Relaxed structures from a DFT study of these cases:
- (2,4-dimethylpentadienyl)(ethylcyclopentadienyl)ruthenium adsorbed on a full inhibitor layer of butylphosphonic acid (bound by BuPO3H2 → PC4H10O3* + ½ H2; 5.7 per nm²) on bare Ru(0001)
- the reaction [C4H10O3P]H* + Ru(EtCp)(dmpd) → [C4H10O3P]Ru(EtCp)* + Hdmpd (Ru(EtCp)(dmpd) = (2,4-dimethylpentadienyl)(ethylcyclopentadienyl)ruthenium) at a full inhibitor layer of butylphosphonic acid (bound by BuPO3H2 → PC4H10O3* + ½ H2; 5.7 per nm²) on bare Ru(0001)
- the reaction Ru(EtCp)(dmpd) → C14H19Ru* + H* (by C-H scission; Ru(EtCp)(dmpd) = (2,4-dimethylpentadienyl)(ethylcyclopentadienyl)ruthenium) at a full inhibitor layer of butylphosphonic acid (bound by BuPO3H2 → PC4H10O3* + ½ H2; 5.7 per nm²) on bare Ru(0001)
- (2,4-dimethylpentadienyl)(ethylcyclopentadienyl)ruthenium adsorbed on a full inhibitor layer of butylphosphonic acid (bound by BuPO3H2 → PC4H10O3* + ½ H2; 5.7 per nm²), less one molecule per cell, on bare Ru(0001)
- the reaction Ru(EtCp)(dmpd) → C14H19Ru* + H* (by C-H scission; Ru(EtCp)(dmpd) = (2,4-dimethylpentadienyl)(ethylcyclopentadienyl)ruthenium) at a full inhibitor layer of butylphosphonic acid (bound by BuPO3H2 → PC4H10O3* + ½ H2; 5.7 per nm²), less one molecule per cell, on bare Ru(0001)
- the reaction [C4H10O3P]H* + Ru(EtCp)(dmpd) → [C4H10O3P]Ru(EtCp)* + Hdmpd (Ru(EtCp)(dmpd) = (2,4-dimethylpentadienyl)(ethylcyclopentadienyl)ruthenium) at a full inhibitor layer of butylphosphonic acid (bound by BuPO3H2 → PC4H10O3* + ½ H2; 5.7 per nm²), less one molecule per cell, on bare Ru(0001)

They can include metastable forms and reference structures, such as a clean host or a free molecule. Learned potentials proposed many of the starting structures, and made any amorphous part.

A slab (C46H100O24P8Ru101, net moment 1 μB), relaxed in r2SCAN+rVV10 with the first 50 atoms held:
279
Lattice="13.485 0 0 -6.7425 11.6784 0 0 0 35" pbc="T T F"
Ru 0 1.557 6
Ru 2.697 1.557 6
Ru 5.394 1.557 6
Ru 8.091 1.557 6
Ru 10.788 1.557 6
Ru -1.349 3.893 6
Ru 1.348 3.893 6
Ru 4.045 3.893 6
Ru 6.742 3.893 6
Ru 9.439 3.893 6
Ru -2.697 6.229 6
Ru 0 6.229 6
Ru 2.697 6.229 6
Ru 5.394 6.229 6
Ru 8.091 6.229 6
Ru -4.046 8.564 6
Ru -1.349 8.564 6
Ru 1.348 8.564 6
Ru 4.045 8.564 6
Ru 6.742 8.564 6
Ru -5.394 10.9 6
Ru -2.697 10.9 6
Ru 0 10.9 6
Ru 2.697 10.9 6
Ru 5.394 10.9 6
Ru 1.348 0.779 8.126
Ru 4.045 0.779 8.126
Ru 6.742 0.779 8.126
Ru 9.439 0.779 8.126
Ru 12.136 0.779 8.126
Ru 0 3.114 8.126
Ru 2.697 3.114 8.126
Ru 5.394 3.114 8.126
Ru 8.091 3.114 8.126
Ru 10.788 3.114 8.126
Ru -1.349 5.45 8.126
Ru 1.348 5.45 8.126
Ru 4.045 5.45 8.126
Ru 6.742 5.45 8.126
Ru 9.439 5.45 8.126
Ru -2.697 7.786 8.126
Ru 0 7.786 8.126
Ru 2.697 7.786 8.126
Ru 5.394 7.786 8.126
Ru 8.091 7.786 8.126
Ru -4.046 10.121 8.126
Ru -1.349 10.121 8.126
Ru 1.348 10.121 8.126
Ru 4.045 10.121 8.126
Ru 6.742 10.121 8.126
Ru 0.002 1.559 10.248
Ru 5.4 1.554 10.246
Ru 10.785 1.552 10.234
Ru 0.007 6.231 10.242
Ru 2.698 1.563 10.258
Ru 8.092 1.564 10.259
Ru -1.351 3.893 10.253
Ru 1.346 3.896 10.261
Ru 4.038 3.893 10.257
Ru 6.757 3.896 10.269
Ru 9.428 3.894 10.271
Ru -2.703 6.228 10.262
Ru 2.693 6.231 10.264
Ru 5.403 6.226 10.258
Ru 8.084 6.231 10.258
Ru -4.051 8.56 10.262
Ru -1.349 8.566 10.257
Ru 1.351 8.56 10.265
Ru 4.046 8.56 10.256
Ru 6.742 8.559 10.261
Ru -5.394 10.898 10.262
Ru -2.691 10.896 10.257
Ru 0.01 10.897 10.26
Ru 2.704 10.889 10.255
Ru 5.394 10.896 10.256
Ru 1.354 0.785 12.293
Ru 4.06 0.788 12.272
Ru 6.741 0.774 12.287
Ru 9.442 0.758 12.27
Ru 12.121 0.8 12.266
Ru -0.031 3.11 12.288
Ru 2.674 3.124 12.31
Ru 5.389 3.108 12.263
Ru 8.106 3.101 12.343
Ru 10.779 3.13 12.279
Ru -1.372 5.443 12.278
Ru 6.759 5.435 12.336
Ru 9.455 5.44 12.294
Ru 1.327 5.464 12.303
Ru 4.052 5.453 12.29
Ru -2.699 7.78 12.294
Ru -0.015 7.77 12.286
Ru 2.716 7.795 12.314
Ru 5.402 7.777 12.258
Ru 8.083 7.781 12.317
Ru -4.036 10.13 12.287
Ru -1.313 10.134 12.296
Ru 1.373 10.105 12.285
Ru 4.062 10.092 12.309
Ru 6.742 10.114 12.301
H 10.764 4.686 13.412
O 9.335 0.59 14.337
O 12.01 0.808 14.329
O 4.035 0.848 14.385
O 5.242 3.131 14.446
O -0.067 3.18 14.361
O 2.5 3.194 14.433
O 1.199 5.366 14.417
O -0.216 7.672 14.37
O 8.191 7.928 14.413
O -3.923 10.257 14.437
O 1.486 0.655 14.48
O 8.137 2.86 14.516
O 6.624 5.16 14.542
O 4.11 5.437 14.472
O -2.633 8.087 14.528
O 4.278 10.048 14.454
O -1.099 10.106 14.473
O 6.808 0.755 14.576
O 3.059 7.696 14.556
H -3.308 8.832 14.617
O 6.694 10.433 14.6
H -6.095 11.236 14.597
H 4.497 2.503 14.657
H 3.444 6.766 14.679
H -0.13 11.476 14.776
P 2.848 0.043 14.9
P 1.195 3.88 14.862
P 5.263 11.099 14.92
P 8.235 1.421 14.957
P 5.284 4.634 15.01
P -1.182 8.666 14.959
H 5.666 8.334 15.079
H 1.179 6.45 15.534
O 1.579 9.539 15.519
H 7.7 5.558 15.658
P 7.619 7.643 15.749
O 6.029 7.72 15.749
P 2.281 8.278 15.83
O 8.023 6.245 16.314
O 1.442 7.04 16.318
H 12.418 1.71 16.472
C 2.95 0.047 16.703
C 8.521 1.258 16.721
C 1.131 3.877 16.664
H -5.553 9.752 16.693
C 5.148 11.315 16.702
H 9.563 1.59 16.811
C 5.068 4.37 16.785
H -0.358 5.448 16.828
C -1.246 8.581 16.761
H 8.521 0.177 16.909
H 4.772 1.134 16.884
H 3.351 2.151 16.907
H 3.977 4.331 16.88
H 4.288 8.973 16.939
H 4.075 11.333 16.917
H 1.233 2.835 16.979
H 5.42 3.352 16.964
H 2.027 4.407 17.002
H -0.68 7.689 17.039
H -2.291 8.369 17.01
C 8.162 8.745 17.04
H -3.338 10.778 17.007
H 1.932 0.046 17.099
H -0.968 3.842 17.13
H -4.234 8.661 17.091
C 12.562 0.916 17.208
C 3.414 8.396 17.217
H 5.556 10.43 17.198
H -1.236 10.701 17.217
H 0.158 0.756 17.265
C 3.753 1.205 17.278
C -0.111 4.498 17.309
H 3.752 7.376 17.421
H 0.313 9.92 17.383
H 7.587 3.054 17.465
H 5.496 6.336 17.609
C -0.753 9.781 17.562
H 6.652 1.584 17.749
C 7.667 1.997 17.741
H 6.723 5.142 17.934
C 5.643 5.286 17.864
H 10.981 1.64 18.447
C 7.538 8.478 18.41
H 6.454 8.635 18.352
H 2.68 10.07 18.368
H 1.709 8.623 18.543
C 2.74 8.979 18.463
C 12.029 1.354 18.568
H 10.537 4.578 18.645
H 1.991 5.759 18.567
H 7.677 7.431 18.694
C 3.764 1.2 18.806
C 0.09 4.719 18.814
H -0.928 2.259 18.881
H 9.685 6.201 18.911
H 0.634 6.809 18.87
H 1.6 1.327 19.047
C -1.025 9.574 19.048
C 8.282 1.883 19.136
H 9.246 2.398 19.125
C 1.065 5.843 19.137
H -5.393 10.425 19.139
H 3.901 0.171 19.157
H 4.632 1.762 19.163
H 2.446 2.864 19.206
C 5.01 4.992 19.22
H 3.94 5.224 19.182
H -2.109 9.562 19.221
H 8.5 0.829 19.344
H 0.445 3.787 19.268
H -0.87 4.942 19.288
C 10.045 5.266 19.321
H -0.672 8.576 19.333
C 2.51 1.797 19.429
H 5.078 3.919 19.425
H 4.894 11.052 19.369
C -5.355 9.385 19.485
H 4.54 8.877 19.626
H -4.29 9.147 19.599
H -0.66 11.626 19.622
C 12.134 0.302 19.66
C 3.486 8.597 19.734
H 3.473 7.506 19.822
H 0.724 10.563 19.829
H 13.177 0.065 19.882
C -0.36 10.622 19.922
H 7.29 3.542 20.093
C 7.433 2.472 20.248
H 1.325 5.866 20.197
H 5.583 6.848 20.183
H 6.449 2.001 20.3
C 5.675 5.773 20.345
H 6.742 5.546 20.403
H 2.509 1.681 20.516
H 11.062 3.187 20.521
H 11.667 0.64 20.587
C 9.838 4.949 20.682
H 6.37 9.526 20.744
C 7.426 9.261 20.828
H 2.912 10.308 20.941
H -0.586 7.223 20.987
C 2.913 9.216 20.999
H -0.612 10.497 20.977
H 7.915 2.348 21.22
C 10.439 3.746 21.214
H 9.127 6.896 21.168
H 7.479 8.241 21.213
H 1.882 8.89 21.162
H 5.23 5.541 21.315
C 9.229 5.9 21.6
H -5.612 9.923 21.573
H -2.687 8.816 21.724
H 3.494 8.928 21.878
C -0.761 6.848 21.984
H 0.509 5.002 22.071
H 8.353 5.613 22.171
H -1.222 2.154 22.304
Ru -2.394 5.398 22.497
C -0.193 5.667 22.55
C 10.473 3.342 22.577
C -2.382 8.728 22.772
H 10.864 1.259 22.922
C -1.627 7.447 22.949
C 11.395 2.216 22.963
H -1.689 9.559 22.955
H 8.718 4.332 23.441
H -4.295 8.054 23.523
H -4.103 9.816 23.505
C 9.761 4.079 23.571
C -3.59 8.871 23.687
C -0.703 5.533 23.875
H 11.745 2.348 23.988
C -1.59 6.634 24.12
H 10.02 3.837 24.599
H -0.456 4.753 24.579
H -3.294 8.857 24.737
H -2.13 6.817 25.035
